Relaxed structures from a DFT study of a vacancy of Se in free-standing monolayer 1T-SnSe2

They can include metastable forms and reference structures, such as a clean host or a free molecule. Learned potentials proposed many of the starting structures, and made any amorphous part.

A slab (Se71Sn36, charge +2), relaxed in r2SCAN+rVV10:
107
Lattice="22.8928 0 0 -11.4464 19.8258 0 0 0 19" pbc="T T F"
Se 3.936 4.475 7.809
Se 18.954 4.476 7.807
Se 11.445 17.482 7.807
Se 1.859 1.129 7.97
Se 5.725 1.101 7.967
Se 9.54 1.097 8.007
Se 13.348 1.097 8.006
Se 17.165 1.101 7.964
Se 21.03 1.128 7.97
Se -0.003 4.353 7.97
Se 7.666 4.408 7.955
Se 11.443 4.403 7.982
Se 15.221 4.409 7.95
Se -1.911 7.712 7.966
Se 1.908 7.711 7.968
Se 5.743 7.74 7.955
Se 9.546 7.715 7.967
Se 13.342 7.715 7.965
Se 17.146 7.741 7.951
Se -3.815 11.019 8.007
Se -0.002 11.014 8.013
Se 3.812 11.018 8.008
Se 7.627 11.014 7.983
Se 11.444 11.002 7.966
Se 15.262 11.015 7.982
Se -5.72 14.318 8.007
Se -1.907 14.319 8.027
Se 1.904 14.319 8.027
Se 5.717 14.317 8.007
Se 9.521 14.283 7.953
Se 13.368 14.284 7.953
Se -7.632 17.619 7.966
Se -3.816 17.622 8.013
Se -0.002 17.62 8.027
Se 3.813 17.621 8.011
Se 7.628 17.62 7.966
Sn 2.132 3.435 9.292
Sn 20.756 3.435 9.293
Sn 11.444 19.563 9.292
Sn 5.79 3.308 9.514
Sn 17.096 3.309 9.508
Sn -0.003 6.643 9.538
Sn 7.651 6.62 9.537
Sn 15.238 6.621 9.533
Sn 3.854 6.666 9.513
Sn 19.035 6.666 9.509
Sn 11.445 13.191 9.535
Sn 9.506 16.457 9.51
Sn 13.383 16.457 9.511
Sn -7.602 19.807 9.537
Sn 7.598 19.808 9.539
Sn 9.555 3.305 9.57
Sn 13.333 3.306 9.567
Sn 11.444 6.612 9.555
Sn -1.911 9.931 9.582
Sn 1.907 9.93 9.583
Sn 5.732 9.927 9.57
Sn 9.54 9.91 9.556
Sn 13.349 9.911 9.555
Sn 17.157 9.927 9.568
Sn -3.812 13.219 9.6
Sn -0.002 13.223 9.61
Sn 3.809 13.219 9.6
Sn 7.622 13.199 9.569
Sn 15.268 13.2 9.569
Sn -5.709 16.511 9.583
Sn -1.903 16.517 9.61
Sn 1.901 16.518 9.609
Sn 5.706 16.511 9.581
Sn -3.8 19.817 9.583
Sn -0.002 19.82 9.599
Sn 3.797 19.817 9.58
Se 3.737 2.233 11.046
Se 19.152 2.235 11.045
Se -1.9 5.424 11.046
Se 1.894 5.422 11.046
Se -9.606 18.775 11.045
Se 9.604 18.774 11.045
Se 7.608 2.207 11.145
Se 15.282 2.208 11.142
Se 5.701 5.495 11.084
Se 9.529 5.509 11.136
Se 13.361 5.509 11.133
Se 17.188 5.494 11.08
Se -3.812 8.789 11.143
Se 3.807 8.789 11.146
Se 7.627 8.802 11.136
Se 11.445 8.811 11.135
Se 15.262 8.801 11.134
Se 9.544 12.121 11.135
Se 13.346 12.121 11.135
Se -7.648 15.435 11.144
Se 7.645 15.436 11.144
Se 11.444 15.443 11.082
Se 11.445 2.207 11.165
Se -0.002 8.784 11.152
Se -5.729 12.112 11.166
Se -1.91 12.106 11.181
Se 1.906 12.106 11.181
Se 5.726 12.113 11.166
Se -3.825 15.423 11.181
Se -0.001 15.419 11.193
Se 3.822 15.424 11.18
Se -5.748 18.736 11.152
Se -1.916 18.728 11.181
Se 1.914 18.729 11.18
Se 5.744 18.737 11.151

A slab (Se71Sn36), relaxed in r2SCAN+rVV10:
107
Lattice="22.8928 0 0 -11.4464 19.8258 0 0 0 19" pbc="T T F"
Se 3.986 4.484 7.695
Se 18.899 4.484 7.691
Se -0.002 4.308 7.762
Se -1.928 7.715 7.805
Se 1.923 7.714 7.806
Se 1.973 1.075 7.892
Se 5.731 1.072 7.939
Se 17.156 1.071 7.939
Se 20.912 1.074 7.89
Se 7.68 4.406 7.898
Se 11.443 4.411 7.94
Se 15.207 4.406 7.897
Se 9.553 7.741 7.93
Se 13.333 7.741 7.929
Se 5.769 7.76 7.868
Se 17.117 7.76 7.865
Se -3.829 11.021 7.909
Se -0.003 11.01 7.886
Se 3.824 11.021 7.911
Se -1.913 14.312 7.943
Se 1.908 14.312 7.944
Se 9.548 1.096 7.953
Se 13.339 1.095 7.953
Se 7.651 11.059 7.958
Se 11.443 11.064 7.988
Se 15.235 11.059 7.956
Se -5.732 14.328 7.975
Se 5.726 14.327 7.977
Se -7.65 17.598 8.014
Se -3.821 17.596 7.96
Se -0.003 17.612 7.953
Se 3.815 17.596 7.962
Se 7.644 17.597 8.016
Se 9.565 14.391 8.054
Se 13.32 14.392 8.052
Se 11.443 17.823 8.246
Sn 2.142 3.353 9.09
Sn 20.743 3.352 9.085
Sn -0.003 6.579 9.321
Sn 5.786 3.286 9.449
Sn 17.101 3.286 9.447
Sn 3.847 6.631 9.376
Sn 19.04 6.631 9.372
Sn -1.909 9.902 9.443
Sn 1.903 9.902 9.444
Sn 9.552 3.304 9.52
Sn 13.335 3.304 9.519
Sn 7.647 6.62 9.471
Sn 11.444 6.621 9.514
Sn 15.239 6.62 9.47
Sn 5.731 9.927 9.491
Sn 9.542 9.935 9.537
Sn 13.344 9.935 9.536
Sn 17.156 9.927 9.488
Sn -3.82 13.215 9.521
Sn -0.003 13.207 9.504
Sn 3.814 13.215 9.523
Sn -1.91 16.512 9.53
Sn 1.904 16.512 9.531
Sn -3.808 19.812 9.525
Sn -0.003 19.814 9.532
Sn 3.801 19.812 9.526
Sn -7.638 13.236 9.569
Sn 7.631 13.236 9.571
Sn 11.443 13.252 9.621
Sn -5.727 16.525 9.567
Sn 5.721 16.525 9.569
Sn -7.645 19.811 9.555
Sn 7.638 19.811 9.556
Sn -9.543 16.565 9.686
Sn 9.537 16.564 9.688
Sn -0.004 0.144 9.942
Se -1.875 5.357 10.843
Se 1.867 5.358 10.846
Se 3.757 2.297 10.983
Se 19.131 2.298 10.982
Se 5.7 5.503 10.991
Se 17.188 5.503 10.989
Se -0.004 8.728 10.978
Se -3.792 8.754 11.014
Se 3.785 8.754 11.017
Se 7.626 2.227 11.09
Se 11.444 2.206 11.108
Se 15.261 2.228 11.09
Se 9.528 5.518 11.08
Se 13.36 5.518 11.079
Se 7.614 8.8 11.075
Se 11.444 8.81 11.105
Se 15.274 8.8 11.073
Se -5.698 12.076 11.105
Se -1.903 12.069 11.065
Se 1.896 12.069 11.066
Se 5.692 12.076 11.108
Se -3.801 15.406 11.117
Se -0.003 15.399 11.099
Se 3.795 15.406 11.119
Se -1.899 18.719 11.108
Se 1.892 18.719 11.109
Se -5.693 18.753 11.12
Se 5.687 18.753 11.121
Se 9.525 12.099 11.154
Se 13.363 12.099 11.152
Se -7.592 15.39 11.175
Se 7.586 15.39 11.177
Se 11.444 15.42 11.246
Se -9.332 18.667 11.308
Se 9.326 18.667 11.309

A slab (Se71Sn36), relaxed in r2SCAN+rVV10:
107
Lattice="22.8928 0 0 -11.4464 19.8258 0 0 0 19" pbc="T T F"
Se 1.857 1.133 7.827
Se 3.94 4.504 7.762
Se 11.424 17.469 7.762
Se 5.733 1.115 7.867
Se 9.545 1.106 7.941
Se 7.668 4.421 7.907
Se 5.733 7.747 7.942
Se 9.55 7.718 7.949
Se 11.446 11.001 7.949
Se -5.724 14.312 7.942
Se 9.512 14.293 7.942
Se 13.36 14.28 7.907
Se -7.638 17.609 7.868
Se -3.817 17.624 7.93
Se 13.359 1.098 7.964
Se 17.201 1.093 7.983
Se 11.454 4.407 7.953
Se 15.256 4.399 7.968
Se 19.05 4.421 7.96
Se -1.884 7.688 7.982
Se 1.878 7.696 7.983
Se 13.36 7.707 7.96
Se 17.172 7.719 7.968
Se -3.81 11.012 7.964
Se -0.009 11.015 7.981
Se 3.806 11.018 7.986
Se 7.625 11.018 7.97
Se 15.265 11.008 7.954
Se -1.909 14.321 7.968
Se 1.9 14.323 7.984
Se 5.716 14.325 7.986
Se -0.003 17.623 7.968
Se 3.811 17.632 7.981
Se 7.628 17.656 7.982
Se 20.989 1.252 8.09
Se -0.127 4.329 8.09
Sn 2.057 3.461 9.181
Sn 11.387 19.621 9.181
Sn 3.8 0.01 9.393
Sn 5.755 3.321 9.433
Sn 13.356 16.487 9.433
Sn 7.63 0.002 9.491
Sn 11.456 0.006 9.535
Sn 9.557 3.311 9.514
Sn 13.382 3.313 9.537
Sn 17.255 3.346 9.513
Sn 19.084 6.515 9.512
Sn 7.644 6.621 9.505
Sn 11.462 6.606 9.533
Sn 15.282 6.597 9.539
Sn 3.823 6.666 9.504
Sn 9.543 9.911 9.537
Sn 13.364 9.901 9.533
Sn 17.177 9.886 9.538
Sn -3.816 13.206 9.536
Sn 11.443 13.2 9.505
Sn 15.265 13.199 9.515
Sn -5.725 16.523 9.491
Sn -1.909 16.523 9.537
Sn 9.493 16.488 9.504
Sn 15.28 0.023 9.553
Sn 19.09 0.057 9.6
Sn -0.043 6.568 9.6
Sn -1.918 9.886 9.552
Sn 1.889 9.91 9.556
Sn 5.723 9.927 9.552
Sn -0.009 13.215 9.558
Sn 3.803 13.225 9.561
Sn 7.619 13.211 9.552
Sn 1.906 16.531 9.558
Sn 5.716 16.539 9.556
Sn -1.377 2.997 10.402
Se 3.688 2.242 10.922
Se -9.636 18.818 10.922
Se 5.71 5.491 11.041
Se 11.454 15.441 11.04
Se 9.637 18.732 11.05
Se -5.781 18.758 11.034
Se 7.584 2.208 11.06
Se 11.436 2.209 11.106
Se 15.29 2.219 11.102
Se 1.951 5.418 11.05
Se 9.524 5.507 11.095
Se 13.347 5.516 11.119
Se 17.152 5.518 11.142
Se -3.815 8.78 11.102
Se 0.011 8.807 11.139
Se 3.819 8.807 11.127
Se 7.631 8.803 11.11
Se 11.442 8.815 11.11
Se 15.251 8.814 11.119
Se -5.733 12.123 11.107
Se -1.918 12.112 11.125
Se 1.903 12.116 11.136
Se 5.72 12.118 11.137
Se 9.546 12.121 11.11
Se 13.347 12.13 11.095
Se -3.84 15.436 11.096
Se -0.012 15.428 11.127
Se 3.813 15.424 11.136
Se 7.637 15.42 11.126
Se -7.659 15.46 11.06
Se -1.934 18.739 11.096
Se 1.905 18.735 11.125
Se 5.732 18.716 11.139
Se 19.016 2.19 11.238
Se -1.928 5.566 11.237

A slab (Se71Sn36, net moment 2 μB), relaxed in r2SCAN+rVV10:
107
Lattice="22.8928 0 0 -11.4464 19.8258 0 0 0 19" pbc="T T F"
Se 3.931 4.465 7.846
Se 18.958 4.477 7.81
Se 11.455 17.494 7.833
Se 21.028 1.143 7.946
Se 1.875 1.124 7.952
Se 5.729 1.114 7.98
Se 9.543 1.097 8.015
Se 13.349 1.107 8.012
Se 17.166 1.102 7.961
Se -0.012 4.354 7.953
Se 7.656 4.406 7.973
Se 11.45 4.401 7.997
Se 15.214 4.409 7.961
Se -1.906 7.714 7.967
Se 1.914 7.725 7.975
Se 5.746 7.735 7.968
Se 9.546 7.721 7.983
Se 13.347 7.715 7.979
Se 17.146 7.751 7.962
Se -3.819 11.018 8.011
Se 0.011 11.013 8.013
Se 3.807 11.016 8.013
Se 7.636 11.011 7.993
Se 11.441 11.003 7.979
Se 15.27 11.014 7.992
Se -5.714 14.319 8.01
Se -1.905 14.327 8.027
Se 1.908 14.319 8.025
Se 5.717 14.325 8.008
Se 9.528 14.285 7.959
Se 13.369 14.298 7.964
Se -7.636 17.617 7.974
Se -3.804 17.62 8.015
Se -0.006 17.62 8.027
Se 3.821 17.617 8.009
Se 7.621 17.612 7.963
Sn 2.111 3.42 9.33
Sn 20.766 3.433 9.283
Sn 11.45 19.592 9.317
Sn 5.783 3.307 9.536
Sn 17.107 3.309 9.513
Sn 0.003 6.626 9.545
Sn 15.245 6.62 9.547
Sn -3.849 6.664 9.517
Sn 3.848 6.66 9.531
Sn 11.447 13.199 9.546
Sn -9.509 16.47 9.526
Sn 9.512 16.47 9.518
Sn 7.618 19.816 9.533
Sn 9.554 3.307 9.584
Sn 13.339 3.307 9.578
Sn 7.648 6.619 9.555
Sn 11.446 6.613 9.571
Sn -5.731 9.927 9.577
Sn -1.904 9.923 9.583
Sn 1.908 9.924 9.586
Sn 5.733 9.926 9.58
Sn 9.542 9.913 9.569
Sn 13.352 9.913 9.568
Sn -7.624 13.205 9.577
Sn -3.811 13.221 9.6
Sn 0.001 13.222 9.608
Sn 3.814 13.22 9.6
Sn 7.626 13.205 9.575
Sn -5.713 16.52 9.585
Sn -1.903 16.52 9.608
Sn 1.906 16.521 9.606
Sn 5.715 16.518 9.578
Sn -7.617 19.82 9.551
Sn -3.807 19.82 9.59
Sn 0.001 19.823 9.602
Sn 3.809 19.82 9.579
Se 19.169 2.247 11.049
Se 3.765 2.244 11.08
Se 15.279 2.214 11.147
Se -1.903 5.405 11.054
Se 1.904 5.444 11.079
Se 5.709 5.492 11.106
Se 13.364 5.505 11.147
Se 17.187 5.498 11.093
Se -3.817 8.794 11.149
Se 7.64 8.809 11.149
Se 11.44 8.818 11.148
Se 15.27 8.808 11.145
Se 9.548 12.114 11.144
Se 13.346 12.122 11.146
Se 7.64 15.44 11.145
Se 11.453 15.442 11.094
Se -9.604 18.749 11.071
Se 5.75 18.732 11.147
Se 9.594 18.762 11.066
Se 7.608 2.213 11.16
Se 11.458 2.209 11.175
Se 9.533 5.515 11.153
Se 0.007 8.788 11.155
Se 3.805 8.798 11.154
Se -5.723 12.107 11.171
Se -1.91 12.109 11.18
Se 1.911 12.102 11.181
Se 5.726 12.118 11.173
Se -7.652 15.437 11.152
Se -3.816 15.427 11.18
Se -0.004 15.425 11.19
Se 3.833 15.428 11.177
Se -5.748 18.739 11.16
Se -1.912 18.723 11.182
Se 1.916 18.732 11.179

A slab (Se71Sn36, charge +1, net moment 1 μB), relaxed in r2SCAN+rVV10:
107
Lattice="22.8928 0 0 -11.4464 19.8258 0 0 0 19" pbc="T T F"
Se 3.933 4.473 7.819
Se 18.955 4.473 7.825
Se 11.443 17.487 7.832
Se -0.003 4.338 7.949
Se 1.847 1.132 7.956
Se 5.734 1.108 7.968
Se 9.534 1.103 8.011
Se 13.355 1.103 8.014
Se 17.155 1.109 7.974
Se 21.041 1.132 7.961
Se 7.666 4.402 7.964
Se 11.445 4.406 7.998
Se 15.223 4.402 7.969
Se -1.925 7.718 7.96
Se 1.919 7.719 7.958
Se 5.739 7.744 7.96
Se 9.552 7.719 7.984
Se 13.337 7.718 7.985
Se 17.15 7.742 7.963
Se -3.819 11.013 8.003
Se -0.003 11.016 8.001
Se 3.814 11.014 8.003
Se 7.631 11.016 7.995
Se 11.444 10.999 7.986
Se 15.257 11.015 7.995
Se -5.73 14.322 8.008
Se -1.904 14.325 8.017
Se 1.9 14.325 8.018
Se 5.725 14.323 8.011
Se 9.517 14.291 7.97
Se 13.371 14.29 7.969
Se -7.635 17.608 7.971
Se -3.818 17.623 8.01
Se -0.002 17.617 8.022
Se 3.814 17.624 8.014
Se 7.629 17.609 7.975
Sn 2.121 3.429 9.297
Sn 20.767 3.429 9.303
Sn 11.444 19.577 9.312
Sn 5.785 3.307 9.519
Sn 17.104 3.307 9.526
Sn -0.003 6.628 9.528
Sn 7.647 6.619 9.548
Sn 3.847 6.663 9.513
Sn 19.041 6.663 9.518
Sn 9.507 16.465 9.529
Sn 13.382 16.465 9.527
Sn -7.617 19.817 9.542
Sn 7.612 19.817 9.547
Sn 9.552 3.306 9.58
Sn 13.336 3.306 9.583
Sn 11.444 6.611 9.574
Sn 15.242 6.619 9.553
Sn -1.909 9.925 9.571
Sn 1.904 9.925 9.571
Sn 5.73 9.927 9.573
Sn 9.539 9.912 9.573
Sn 13.349 9.912 9.574
Sn 17.158 9.926 9.575
Sn -3.814 13.22 9.592
Sn -0.002 13.223 9.596
Sn 3.809 13.22 9.593
Sn 7.622 13.203 9.581
Sn 11.444 13.197 9.556
Sn 15.266 13.203 9.579
Sn -5.714 16.517 9.581
Sn -1.906 16.519 9.601
Sn 1.901 16.52 9.603
Sn 5.71 16.517 9.586
Sn -3.809 19.819 9.581
Sn -0.002 19.822 9.599
Sn 3.804 19.819 9.586
Se 7.608 2.207 11.149
Se 3.739 2.255 11.057
Se 19.149 2.255 11.063
Se -1.913 5.421 11.055
Se 1.91 5.42 11.051
Se 5.694 5.494 11.091
Se 9.533 5.507 11.149
Se 17.194 5.495 11.096
Se -3.808 8.794 11.143
Se -0.002 8.792 11.14
Se 3.804 8.793 11.141
Se 7.625 8.81 11.146
Se 15.263 8.812 11.149
Se 11.445 15.449 11.102
Se -9.618 18.764 11.065
Se 9.616 18.764 11.067
Se 11.443 2.212 11.174
Se 15.279 2.207 11.154
Se 13.354 5.507 11.152
Se 11.444 8.812 11.152
Se -5.731 12.111 11.168
Se -1.904 12.103 11.168
Se 1.899 12.102 11.168
Se 5.726 12.11 11.169
Se 9.536 12.117 11.152
Se 13.353 12.117 11.151
Se -7.644 15.435 11.151
Se -3.825 15.429 11.173
Se -0.003 15.418 11.181
Se 3.819 15.429 11.176
Se 7.64 15.435 11.154
Se -5.742 18.734 11.151
Se -1.924 18.725 11.176
Se 1.917 18.725 11.179
Se 5.737 18.733 11.157

A slab (Se71Sn36, charge +2), relaxed in HSE06:
107
Lattice="22.9362 0 0 -11.4681 19.8634 0 0 0 19" pbc="T T F"
Se 3.956 4.491 7.819
Se 18.981 4.491 7.821
Se 11.469 17.504 7.819
Se 1.863 1.133 7.987
Se 5.738 1.106 7.987
Se 9.561 1.103 8.031
Se 13.378 1.103 8.032
Se 17.2 1.106 7.99
Se 21.074 1.132 7.988
Se -0.001 4.358 7.988
Se 7.687 4.421 7.984
Se 11.469 4.416 8.019
Se 15.25 4.421 7.986
Se -1.914 7.726 7.99
Se 1.916 7.725 7.99
Se 9.569 7.732 8.008
Se 13.369 7.732 8.009
Se 5.761 7.757 7.985
Se 17.177 7.757 7.986
Se -3.823 11.038 8.034
Se 0.001 11.034 8.034
Se 3.824 11.038 8.034
Se 7.647 11.035 8.02
Se 11.469 11.022 8.009
Se 15.29 11.034 8.02
Se -5.732 14.344 8.032
Se -1.91 14.346 8.046
Se 1.911 14.346 8.046
Se 5.733 14.344 8.033
Se 9.542 14.307 7.985
Se 13.395 14.307 7.985
Se -7.646 17.653 7.987
Se -3.823 17.657 8.032
Se 0.001 17.655 8.045
Se 3.824 17.657 8.034
Se 7.646 17.654 7.989
Sn 2.149 3.448 9.282
Sn 20.788 3.447 9.284
Sn 11.468 19.59 9.282
Sn 5.807 3.315 9.52
Sn 17.129 3.315 9.522
Sn 0 6.653 9.544
Sn 3.864 6.682 9.521
Sn 19.074 6.682 9.523
Sn 9.524 16.488 9.52
Sn 13.413 16.488 9.521
Sn -7.617 19.848 9.541
Sn 7.618 19.848 9.544
Sn 9.576 3.312 9.587
Sn 13.361 3.312 9.588
Sn 7.668 6.634 9.558
Sn 11.469 6.624 9.585
Sn 15.269 6.634 9.559
Sn -5.744 9.948 9.589
Sn -1.912 9.95 9.592
Sn 1.913 9.95 9.591
Sn 5.745 9.947 9.588
Sn 9.56 9.93 9.586
Sn 13.377 9.93 9.586
Sn -7.637 13.225 9.588
Sn -3.817 13.245 9.607
Sn 0.001 13.249 9.613
Sn 3.818 13.245 9.608
Sn 7.638 13.225 9.589
Sn 11.469 13.217 9.559
Sn -5.718 16.543 9.589
Sn -1.905 16.549 9.612
Sn 1.906 16.549 9.613
Sn 5.719 16.543 9.591
Sn -3.806 19.855 9.588
Sn 0.001 19.858 9.606
Sn 3.807 19.855 9.59
Se 3.743 2.243 11.03
Se 19.195 2.243 11.032
Se -1.902 5.429 11.032
Se 1.903 5.428 11.032
Se -9.628 18.813 11.03
Se 9.63 18.812 11.031
Se 7.623 2.21 11.14
Se 15.314 2.21 11.142
Se 5.71 5.503 11.08
Se 9.547 5.517 11.144
Se 13.39 5.518 11.145
Se 17.228 5.503 11.082
Se -3.813 8.807 11.143
Se 0.001 8.799 11.144
Se 3.815 8.807 11.142
Se 7.641 8.819 11.145
Se 15.296 8.819 11.146
Se 9.563 12.148 11.145
Se 13.375 12.148 11.145
Se -7.659 15.468 11.141
Se 7.66 15.468 11.142
Se 11.469 15.48 11.081
Se -5.758 18.775 11.141
Se 5.759 18.774 11.143
Se 11.468 2.208 11.165
Se 11.469 8.828 11.151
Se -5.734 12.139 11.167
Se -1.91 12.131 11.172
Se 1.911 12.131 11.172
Se 5.735 12.138 11.167
Se 0 15.449 11.181
Se -3.828 15.455 11.171
Se 3.829 15.454 11.172
Se -1.918 18.763 11.17
Se 1.919 18.763 11.171

A slab (Se71Sn36, charge +1, net moment 1 μB), relaxed in HSE06:
107
Lattice="22.9362 0 0 -11.4681 19.8634 0 0 0 19" pbc="T T F"
Se 3.957 4.492 7.826
Se 18.981 4.493 7.821
Se 11.47 17.503 7.822
Se 1.85 1.141 7.963
Se 5.752 1.112 7.981
Se 9.554 1.104 8.026
Se 13.381 1.104 8.023
Se 17.185 1.112 7.975
Se 21.089 1.14 7.959
Se 0.001 4.344 7.965
Se 7.684 4.412 7.983
Se 11.467 4.416 8.013
Se 15.251 4.413 7.979
Se -1.926 7.737 7.988
Se 1.928 7.736 7.989
Se 9.571 7.734 8.006
Se 13.365 7.734 8.005
Se 5.752 7.76 7.987
Se 17.186 7.761 7.985
Se -3.821 11.032 8.036
Se 0 11.035 8.037
Se 3.822 11.031 8.036
Se 7.646 11.033 8.019
Se 11.468 11.017 8.006
Se 15.291 11.034 8.019
Se -5.735 14.346 8.034
Se -1.904 14.348 8.048
Se 1.904 14.347 8.046
Se 5.736 14.345 8.03
Se 9.535 14.311 7.982
Se 13.402 14.312 7.984
Se -7.643 17.636 7.983
Se -0.001 17.645 8.041
Se 7.645 17.635 7.977
Se -3.821 17.654 8.03
Se 3.821 17.653 8.025
Sn 2.142 3.443 9.281
Sn 20.794 3.443 9.277
Sn 11.469 19.599 9.279
Sn 5.802 3.311 9.522
Sn 17.134 3.311 9.516
Sn 0.001 6.638 9.539
Sn -3.858 6.679 9.523
Sn 3.859 6.679 9.527
Sn -9.524 16.493 9.521
Sn 9.524 16.493 9.518
Sn -7.63 19.855 9.533
Sn 7.631 19.855 9.527
Sn 9.574 3.311 9.583
Sn 13.362 3.311 9.579
Sn 7.664 6.631 9.559
Sn 11.468 6.623 9.579
Sn 15.273 6.631 9.555
Sn -5.744 9.945 9.589
Sn -1.909 9.943 9.592
Sn 1.91 9.943 9.592
Sn 5.744 9.945 9.59
Sn 9.559 9.93 9.582
Sn 13.378 9.93 9.582
Sn -7.638 13.226 9.588
Sn -3.818 13.244 9.609
Sn 0 13.246 9.615
Sn 3.819 13.244 9.606
Sn 7.638 13.226 9.585
Sn 11.468 13.221 9.557
Sn -5.722 16.548 9.586
Sn -1.907 16.55 9.611
Sn 1.907 16.55 9.608
Sn 5.723 16.548 9.58
Sn -3.813 19.856 9.582
Sn 0 19.858 9.598
Sn 3.813 19.855 9.577
Se 3.746 2.262 11.034
Se 19.19 2.261 11.028
Se -1.921 5.418 11.035
Se 1.921 5.419 11.038
Se -9.644 18.8 11.033
Se 9.643 18.799 11.03
Se 7.627 2.209 11.137
Se 15.311 2.208 11.132
Se 5.706 5.499 11.084
Se 9.556 5.515 11.141
Se 13.382 5.514 11.138
Se 17.231 5.498 11.079
Se -3.816 8.807 11.144
Se 0 8.804 11.143
Se 3.816 8.808 11.145
Se 7.645 8.826 11.144
Se 11.469 8.827 11.145
Se 15.292 8.825 11.143
Se 9.557 12.141 11.142
Se 13.379 12.141 11.143
Se -7.658 15.466 11.14
Se 7.658 15.466 11.136
Se 11.467 15.484 11.079
Se -5.753 18.772 11.135
Se 5.754 18.771 11.129
Se 11.469 2.215 11.159
Se -5.743 12.134 11.168
Se -1.906 12.126 11.174
Se 1.907 12.126 11.173
Se 5.743 12.135 11.166
Se -3.831 15.461 11.17
Se 0.001 15.451 11.179
Se 3.833 15.462 11.166
Se -1.924 18.763 11.165
Se 1.927 18.763 11.162

A slab (Se71Sn36), relaxed in HSE06:
107
Lattice="22.9362 0 0 -11.4681 19.8634 0 0 0 19" pbc="T T F"
Se 0.001 4.315 7.748
Se 4.019 4.502 7.676
Se 18.918 4.503 7.676
Se -1.934 7.724 7.792
Se 1.935 7.723 7.792
Se 1.993 1.07 7.909
Se 5.754 1.072 7.945
Se 9.57 1.097 7.95
Se 17.184 1.072 7.945
Se 20.945 1.07 7.908
Se 7.704 4.417 7.898
Se 11.469 4.423 7.941
Se 15.234 4.417 7.899
Se 5.792 7.777 7.861
Se 9.579 7.76 7.935
Se 13.359 7.76 7.936
Se 17.146 7.777 7.863
Se -3.836 11.04 7.906
Se 0 11.027 7.875
Se 3.837 11.04 7.905
Se -1.914 14.333 7.935
Se 1.916 14.333 7.934
Se 0.001 17.642 7.943
Se 13.368 1.098 7.95
Se 7.675 11.085 7.964
Se 11.469 11.093 8.005
Se 15.263 11.085 7.966
Se -5.742 14.352 7.982
Se 5.744 14.352 7.98
Se -7.663 17.63 8.035
Se -3.825 17.628 7.959
Se 3.827 17.628 7.958
Se 7.665 17.63 8.034
Se 9.589 14.427 8.082
Se 13.349 14.426 8.083
Se 11.469 17.86 8.303
Sn 2.174 3.362 9.047
Sn 20.763 3.362 9.046
Sn 0.001 6.579 9.282
Sn 3.864 6.644 9.347
Sn 19.074 6.644 9.348
Sn 5.813 3.288 9.437
Sn 17.125 3.288 9.437
Sn -1.908 9.915 9.418
Sn 1.91 9.915 9.417
Sn 9.577 3.31 9.507
Sn 13.361 3.31 9.507
Sn 7.67 6.634 9.457
Sn 11.469 6.636 9.506
Sn 15.268 6.634 9.459
Sn 5.747 9.947 9.474
Sn 17.191 9.946 9.476
Sn 9.566 9.957 9.533
Sn 13.372 9.957 9.534
Sn -3.823 13.237 9.504
Sn 0.001 13.229 9.478
Sn 3.824 13.237 9.503
Sn -1.908 16.541 9.507
Sn 1.91 16.541 9.506
Sn -3.805 19.848 9.509
Sn 0.001 19.849 9.511
Sn 3.807 19.848 9.509
Sn -7.647 13.263 9.57
Sn 7.648 13.263 9.568
Sn 11.469 13.282 9.635
Sn -5.732 16.556 9.561
Sn 5.734 16.556 9.56
Sn -7.654 19.849 9.558
Sn 7.655 19.849 9.558
Sn -9.554 16.599 9.714
Sn 9.556 16.599 9.713
Sn 0.001 0.141 10.016
Se -1.88 5.361 10.793
Se 1.882 5.362 10.792
Se 0.001 8.731 10.931
Se 3.784 2.311 10.954
Se 19.155 2.31 10.953
Se 5.714 5.516 10.955
Se 17.224 5.516 10.957
Se -3.791 8.764 10.979
Se 3.793 8.764 10.978
Se 7.629 8.815 11.048
Se 15.308 8.815 11.05
Se -1.898 12.087 11.027
Se 1.9 12.087 11.026
Se 7.656 2.23 11.064
Se 11.469 2.208 11.078
Se 15.282 2.23 11.064
Se 9.55 5.53 11.053
Se 13.387 5.529 11.054
Se 11.469 8.825 11.086
Se -5.699 12.096 11.08
Se 5.7 12.096 11.078
Se 9.542 12.121 11.141
Se 13.396 12.121 11.142
Se -3.797 15.431 11.087
Se 0.001 15.423 11.06
Se 3.799 15.431 11.085
Se -5.682 18.79 11.096
Se -1.894 18.752 11.074
Se 1.896 18.752 11.074
Se 5.684 18.79 11.096
Se -7.586 15.408 11.167
Se 7.588 15.407 11.165
Se 11.469 15.443 11.255
Se -9.305 18.69 11.324
Se 9.306 18.69 11.323
